Relaxed crystal structures

Mg3VN2Se2 (P21/c), relaxed in r2SCAN+rVV10:
{"group": "P2_1/c", "cell": {"a": 5.463, "b": 5.464, "c": 17.097, "beta": 108.58}, "sites": [["Mg", "4e", 0.1619, 0.0496, 0.4152], ["Mg", "4e", 0.2188, 0.2361, 0.2271], ["Mg", "4e", 0.3305, 0.559, 0.5856], ["V", "4e", 0.2838, 0.7187, 0.27], ["N", "4e", 0.0006, 0.5515, 0.2143], ["N", "4e", 0.4519, 0.5475, 0.7162], ["Se", "4e", 0.1758, 0.5394, 0.4167], ["Se", "4e", 0.3385, 0.0433, 0.5807]]}

Mg3VN2Se2 (P21), relaxed in r2SCAN+rVV10:
{"group": "P2_1", "cell": {"a": 5.873, "b": 5.461, "c": 8.404, "beta": 91.34}, "sites": [["V", "2a", 0.1105, 0, 0.0754], ["Mg", "2a", 0.3837, 0.5168, 0.0674], ["N", "2a", 0.0658, 0.3497, 0.0776], ["N", "2a", 0.392, 0.895, 0.0938], ["Se", "2a", -0.0335, 0.9019, 0.3446], ["Se", "2a", 0.5151, 0.4124, 0.3541], ["Mg", "2a", -0.0321, 0.4068, 0.3183], ["Mg", "2a", 0.5043, 0.921, 0.3311]]}

Mg3VN2Se2 (P21/m), relaxed in r2SCAN+rVV10:
{"group": "P2_1/m", "cell": {"a": 4.072, "b": 3.904, "c": 31.1, "beta": 93.66}, "sites": [["V", "2e", 0.0161, 0.25, 0.0405], ["Mg", "2e", 0.5132, 0.75, 0.0325], ["N", "2e", 0.5199, 0.25, 0.0412], ["N", "2e", 0.0122, 0.75, 0.0311], ["V", "2e", 0.5567, 0.25, 0.1017], ["Mg", "2e", 0.0661, 0.75, 0.1227], ["N", "2e", 0.0552, 0.25, 0.1008], ["N", "2e", 0.5658, 0.75, 0.1212], ["Se", "2e", 0.1038, 0.25, 0.1998], ["Mg", "2e", 0.6024, 0.75, 0.1971], ["Mg", "2e", 0.1452, 0.25, 0.2849], ["Se", "2e", 0.6447, 0.75, 0.2839], ["Se", "2e", 0.1871, 0.25, 0.3708], ["Mg", "2e", 0.6869, 0.75, 0.3704], ["Mg", "2e", 0.2291, 0.25, 0.457], ["Se", "2e", 0.729, 0.75, 0.4568]]}

Mg3VN2Se2 (Cmcm), relaxed in r2SCAN+rVV10:
{"group": "Cmcm", "cell": {"a": 4.017, "b": 153.06, "c": 3.999}, "sites": [["V", "4c", 0, 0.9931, 0.25], ["Mg", "4c", 0, 0.507, 0.25], ["N", "4c", 0, 0.0066, 0.25], ["N", "4c", 0, 0.4926, 0.25], ["V", "4c", 0, 0.479, 0.25], ["Mg", "4c", 0, 0.0209, 0.25], ["N", "4c", 0, 0.9793, 0.25], ["N", "4c", 0, 0.5214, 0.25], ["V", "4c", 0, 0.5349, 0.25], ["Mg", "4c", 0, 0.9651, 0.25], ["N", "4c", 0, 0.0354, 0.25], ["N", "4c", 0, 0.4653, 0.25], ["V", "4c", 0, 0.0481, 0.25], ["V", "4c", 0, 0.4481, 0.25], ["N", "4c", 0, 0.5489, 0.25], ["N", "4c", 0, 0.9508, 0.25], ["N", "4c", 0, 0.4374, 0.25], ["Mg", "4c", 0, 0.9319, 0.25], ["Mg", "4c", 0, 0.569, 0.25], ["N", "4c", 0, 0.0704, 0.25], ["Mg", "4c", 0, 0.0842, 0.25], ["Se", "4c", 0, 0.1016, 0.25], ["Mg", "4c", 0, 0.1191, 0.25], ["Se", "4c", 0, 0.1366, 0.25], ["Mg", "4c", 0, 0.154, 0.25], ["Se", "4c", 0, 0.1715, 0.25], ["Mg", "4c", 0, 0.1889, 0.25], ["Se", "4c", 0, 0.2064, 0.25], ["Mg", "4c", 0, 0.2238, 0.25], ["Se", "4c", 0, 0.2413, 0.25], ["Mg", "4c", 0, 0.2587, 0.25], ["Se", "4c", 0, 0.2762, 0.25], ["Mg", "4c", 0, 0.2936, 0.25], ["Se", "4c", 0, 0.3111, 0.25], ["Mg", "4c", 0, 0.3285, 0.25], ["Se", "4c", 0, 0.346, 0.25], ["Mg", "4c", 0, 0.3634, 0.25], ["Se", "4c", 0, 0.3809, 0.25], ["Mg", "4c", 0, 0.3983, 0.25], ["Se", "4c", 0, 0.4157, 0.25]]}

Mg3VN2Se2 (P21/c), relaxed in r2SCAN+rVV10:
{"group": "P2_1/a", "cell": {"a": 5.463, "b": 5.799, "c": 32.345, "beta": 91.17}, "sites": [["Mg", "4e", 0.1599, 0.1686, 0.0197], ["N", "4e", 0.4599, 0.1562, 0.064], ["N", "4e", 0.6327, 0.6833, 0.0265], ["V", "4e", 0.7662, 0.1755, 0.1033], ["V", "4e", 0.9618, 0.6741, 0.0654], ["N", "4e", 0.1028, 0.1663, 0.1414], ["N", "4e", 0.257, 0.6598, 0.1052], ["Mg", "4e", 0.3752, 0.1904, 0.1892], ["Mg", "4e", 0.5312, 0.6752, 0.1501], ["Se", "4e", 0.7133, -0.0758, 0.2112], ["Mg", "4e", 0.7243, -0.0129, 0.2957], ["Se", "4e", 0.224, 0.0187, 0.2906], ["Se", "4e", 0.7353, -0.0065, 0.3764], ["Mg", "4e", 0.235, 0.0151, 0.374], ["Mg", "4e", 0.7451, -0.0096, 0.4593], ["Se", "4e", 0.2449, 0.0029, 0.458]]}

Mg3VN2Se2 (Pc), relaxed in r2SCAN+rVV10:
{"group": "Pc", "cell": {"a": 43.511, "b": 5.577, "c": 5.313, "beta": 89.98}, "sites": [["Mg", "2a", 0, 0.161, 0], ["N", "2a", 0.0004, 0.192, 0.3912], ["V", "2a", 0.0338, 0.6581, -0.014], ["N", "2a", 0.0346, 0.6445, 0.3396], ["Mg", "2a", 0.0718, 0.1693, -0.0152], ["N", "2a", 0.0694, 0.1899, 0.3874], ["V", "2a", 0.1084, 0.6639, -0.0169], ["N", "2a", 0.1112, 0.6559, 0.3485], ["V", "2a", 0.1448, 0.165, -0.0171], ["N", "2a", 0.1416, 0.1547, 0.3482], ["Mg", "2a", 0.1816, 0.6711, -0.0157], ["N", "2a", 0.1829, 0.6891, 0.3867], ["V", "2a", 0.219, 0.1589, -0.0145], ["N", "2a", 0.2188, 0.1446, 0.3401], ["Mg", "2a", 0.2557, 0.6701, -0.0137], ["N", "2a", 0.2571, 0.6892, 0.3898], ["V", "2a", 0.2934, 0.1579, -0.0131], ["N", "2a", 0.293, 0.1434, 0.341], ["Mg", "2a", 0.3274, 0.6618, 0.0022], ["N", "2a", 0.3268, 0.691, 0.3935], ["Mg", "2a", 0.3766, 0.7558, 0.4196], ["Se", "2a", 0.3827, 0.7583, 0.9142], ["Se", "2a", 0.4431, 0.7492, 0.4198], ["Mg", "2a", 0.4452, 0.7495, 0.9203], ["Mg", "2a", 0.5061, 0.7497, 0.4193], ["Se", "2a", 0.507, 0.7502, 0.9193], ["Se", "2a", 0.5694, 0.7499, 0.4192], ["Mg", "2a", 0.5697, 0.7501, 0.9191], ["Mg", "2a", 0.6322, 0.7499, 0.4189], ["Se", "2a", 0.6323, 0.75, 0.919], ["Se", "2a", 0.695, 0.75, 0.4187], ["Mg", "2a", 0.6952, 0.7501, 0.9187], ["Mg", "2a", 0.7576, 0.7499, 0.4185], ["Se", "2a", 0.758, 0.7501, 0.9185], ["Se", "2a", 0.8204, 0.7498, 0.4183], ["Mg", "2a", 0.8212, 0.7502, 0.9183], ["Mg", "2a", 0.8822, 0.7506, 0.4189], ["Se", "2a", 0.8842, 0.7507, 0.9184], ["Se", "2a", 0.9446, 0.7419, 0.4123], ["Mg", "2a", 0.9507, 0.7438, 0.9176]]}

Mg3VN2Se2 (P21/c), relaxed in r2SCAN+rVV10:
{"group": "P2_1/c", "cell": {"a": 17.302, "b": 5.582, "c": 5.395, "beta": 88.6}, "sites": [["V", "4e", 0.0494, 0.9005, 0.8445], ["N", "4e", 0.0397, 0.9038, 0.2074], ["Mg", "4e", 0.1283, 0.4056, 0.8695], ["N", "4e", 0.1329, 0.447, 0.2547], ["Mg", "4e", 0.2563, 0.507, 0.2684], ["Se", "4e", 0.2679, 0.508, 0.7615], ["Se", "4e", 0.4194, 0.4992, 0.2566], ["Mg", "4e", 0.4248, 0.4994, 0.7568]]}

Mg3VN2Se2 (Pca21), relaxed in r2SCAN+rVV10:
{"group": "Pca2_1", "cell": {"a": 5.566, "b": 34.689, "c": 5.377}, "sites": [["Mg", "4a", 0.4146, 0.0253, 0.87], ["N", "4a", 0.4411, 0.0272, 0.2615], ["V", "4a", 0.9032, 0.0687, 0.8474], ["N", "4a", 0.9023, 0.0727, 0.2104], ["N", "4a", 0.0969, 0.1132, 0.7926], ["V", "4a", 0.0979, 0.1175, 0.1553], ["Mg", "4a", 0.5929, 0.1574, 0.1241], ["N", "4a", 0.5534, 0.1594, 0.7377], ["Mg", "4a", 0.494, 0.2211, 0.7144], ["Se", "4a", 0.4919, 0.227, 0.2202], ["Se", "4a", 0.5007, 0.303, 0.7134], ["Mg", "4a", 0.5006, 0.305, 0.2126], ["Mg", "4a", 0.5002, 0.3817, 0.7136], ["Se", "4a", 0.4998, 0.3825, 0.2137], ["Se", "4a", 0.5001, 0.4606, 0.7136], ["Mg", "4a", 0.4999, 0.461, 0.2135]]}

MgVN2 (P21/c), relaxed in r2SCAN+rVV10:
{"group": "P2_1/c", "cell": {"a": 5.365, "b": 6.505, "c": 5.639, "beta": 92.76}, "sites": [["V", "4e", 0.8319, 0.1343, 0.9187], ["N", "4e", 0.1824, 0.1188, 0.9303], ["Mg", "4e", 0.3153, 0.125, 0.5986], ["N", "4e", 0.7116, 0.147, 0.6031]]}

Mg3VN2Se2 (P21/c), relaxed in r2SCAN+rVV10:
{"group": "P2_1/c", "cell": {"a": 34.658, "b": 5.496, "c": 5.387, "beta": 89.19}, "sites": [["V", "4e", 0.0179, -0.0231, 0.7762], ["N", "4e", 0.0055, 0.261, 0.99], ["Mg", "4e", 0.0663, 0.4033, 0.8597], ["N", "4e", 0.0724, 0.4492, 0.2396], ["V", "4e", 0.1147, 0.9022, 0.8549], ["N", "4e", 0.1122, 0.9022, 0.2066], ["Mg", "4e", 0.1565, 0.4077, 0.8682], ["N", "4e", 0.1569, 0.4493, 0.2538], ["Mg", "4e", 0.2191, 0.5065, 0.2749], ["Se", "4e", 0.2261, 0.5059, 0.7682], ["Se", "4e", 0.3021, 0.4998, 0.2682], ["Mg", "4e", 0.3045, 0.4994, 0.7687], ["Mg", "4e", 0.3811, 0.5, 0.2606], ["Se", "4e", 0.3821, 0.5001, 0.7605], ["Se", "4e", 0.4604, 0.5, 0.2535], ["Mg", "4e", 0.4609, 0.5, 0.7535]]}

Mg3VN2Se2 (P21/m), relaxed in r2SCAN+rVV10:
{"group": "P2_1/m", "cell": {"a": 7.343, "b": 4.094, "c": 24.621, "beta": 90.06}, "sites": [["Mg", "2e", 0.1143, 0.25, 0.2243], ["Mg", "2e", 0.1258, 0.25, 0.4446], ["Mg", "2e", 0.126, 0.25, 0.6636], ["Mg", "2e", 0.3722, 0.25, 0.1004], ["Mg", "2e", 0.3744, 0.25, 0.8665], ["Mg", "2e", 0.6238, 0.25, 0.4446], ["Mg", "2e", 0.6252, 0.25, 0.6652], ["Mg", "2e", 0.6337, 0.25, 0.2229], ["Mg", "2e", 0.8788, 0.25, 0.8641], ["V", "2e", 0.1265, 0.25, 0.9806], ["V", "2e", 0.6255, 0.25, 0.9819], ["V", "2e", 0.8763, 0.25, 0.0978], ["N", "2e", 0.0956, 0.25, 0.1352], ["N", "2e", 0.124, 0.25, 0.9082], ["N", "2e", 0.3746, 0.25, 0.0094], ["N", "2e", 0.6309, 0.25, 0.9116], ["N", "2e", 0.6515, 0.25, 0.1337], ["N", "2e", 0.8774, 0.25, 0.0162], ["Se", "2e", 0.125, 0.25, 0.5548], ["Se", "2e", 0.1263, 0.25, 0.7707], ["Se", "2e", 0.1266, 0.25, 0.3346], ["Se", "2e", 0.6223, 0.25, 0.3344], ["Se", "2e", 0.6257, 0.25, 0.7771], ["Se", "2e", 0.6254, 0.25, 0.5547]]}
